Relaxed surfaces of GaP (F-43m)

Miller indices refer to the conventional cell with roughly a = 5.5 Å. A slab's termination, or an adsorbate's site, needn't be the most stable one. Unless it was free, the lattice is the bulk crystal's, which may come from another functional.

A (110) slab with H2O added as an adsorbate (Ga10H2OP10), relaxed in r2SCAN with the first 12 atoms held:
23
Lattice="3.8551 5.452 0 -3.8551 5.452 0 0 0 21.6502" pbc="T T F"
P -1.928 6.859 5.531
P 1.928 6.859 5.531
Ga 0 0.278 6.134
Ga 0 5.73 6.134
P 0 3.972 7.649
Ga -1.928 8.058 7.583
Ga 1.928 8.058 7.583
P 0 9.424 7.649
Ga 0 5.356 9.575
P -1.928 6.739 9.575
P 1.928 6.739 9.575
Ga 0 10.808 9.575
P 0 3.994 11.484
P 0 9.421 11.515
Ga -1.938 8.054 11.563
Ga 1.937 8.054 11.563
Ga 0 0.278 13.031
Ga 0 5.558 13.238
P -1.929 6.852 13.622
P 1.928 6.852 13.622
H -0.769 3.481 14.656
H 0.765 3.482 14.655
O -0.002 4.084 14.753
